Relaxed crystal structures

VN (R-3m), relaxed in PBE:
{"group": "R-3m", "cell": {"a": 2.759, "c": 23.557}, "sites": [["V", "3a", 0, 0, 0], ["N", "3b", 0, 0, 0.5], ["V", "6c", 0, 0, 0.1118], ["N", "6c", 0, 0, 0.3898]]}

CrV2N3 (R-3m), relaxed in PBE:
{"group": "R-3m", "cell": {"a": 2.754, "c": 23.244}, "sites": [["Cr", "3a", 0, 0, 0], ["N", "3b", 0, 0, 0.5], ["V", "6c", 0, 0, 0.111], ["N", "6c", 0, 0, 0.3886]]}

CrV2N3 (R-3m), no spin, relaxed in PBE:
{"group": "R-3m", "cell": {"a": 2.744, "c": 23.278}, "sites": [["Cr", "3a", 0, 0, 0], ["N", "3b", 0, 0, 0.5], ["V", "6c", 0, 0, 0.1109], ["N", "6c", 0, 0, 0.3886]]}

CrN (R-3m), relaxed in PBE:
{"group": "R-3m", "cell": {"a": 2.697, "c": 23.1}, "sites": [["Cr", "3a", 0, 0, 0], ["N", "3b", 0, 0, 0.5], ["Cr", "6c", 0, 0, 0.1109], ["N", "6c", 0, 0, 0.3899]]}

Cr3CN2 (R-3m), relaxed in PBE:
{"group": "R-3m", "cell": {"a": 2.713, "c": 22.939}, "sites": [["Cr", "3a", 0, 0, 0], ["C", "3b", 0, 0, 0.5], ["Cr", "6c", 0, 0, 0.1116], ["N", "6c", 0, 0, 0.3896]]}

Cr3C2N (R-3m), relaxed in PBE:
{"group": "R-3m", "cell": {"a": 2.715, "c": 23.235}, "sites": [["Cr", "3a", 0, 0, 0], ["N", "3b", 0, 0, 0.5], ["Cr", "6c", 0, 0, 0.1117], ["C", "6c", 0, 0, 0.3904]]}

MnV2N3 (R-3m), relaxed in PBE:
{"group": "R-3m", "cell": {"a": 2.774, "c": 22.908}, "sites": [["Mn", "3a", 0, 0, 0], ["N", "3b", 0, 0, 0.5], ["V", "6c", 0, 0, 0.1105], ["N", "6c", 0, 0, 0.3876]]}

Cr2VN3 (R-3m), relaxed in PBE:
{"group": "R-3m", "cell": {"a": 2.715, "c": 23.312}, "sites": [["V", "3a", 0, 0, 0], ["N", "3b", 0, 0, 0.5], ["Cr", "6c", 0, 0, 0.1117], ["N", "6c", 0, 0, 0.3912]]}

CrN (P63/mmc), no spin, relaxed in PBE:
{"group": "P6_3/mmc", "cell": {"a": 2.72, "c": 5.064}, "sites": [["N", "2a", 0, 0, 0], ["Cr", "2c", "1/3", "2/3", 0.25]]}

Cr3N2H (R-3m), relaxed in PBE:
{"group": "R-3m", "cell": {"a": 2.682, "c": 22.235}, "sites": [["Cr", "3a", 0, 0, 0], ["H", "3b", 0, 0, 0.5], ["Cr", "6c", 0, 0, 0.1151], ["N", "6c", 0, 0, 0.3922]]}

V2MoN3 (R-3m), relaxed in PBE:
{"group": "R-3m", "cell": {"a": 2.791, "c": 24.21}, "sites": [["Mo", "3a", 0, 0, 0], ["N", "3b", 0, 0, 0.5], ["V", "6c", 0, 0, 0.1133], ["N", "6c", 0, 0, 0.3939]]}

MoCr2C2N (R-3m), relaxed in PBE:
{"group": "R-3m", "cell": {"a": 2.781, "c": 24.049}, "sites": [["Mo", "3a", 0, 0, 0], ["N", "3b", 0, 0, 0.5], ["Cr", "6c", 0, 0, 0.1141], ["C", "6c", 0, 0, 0.3958]]}
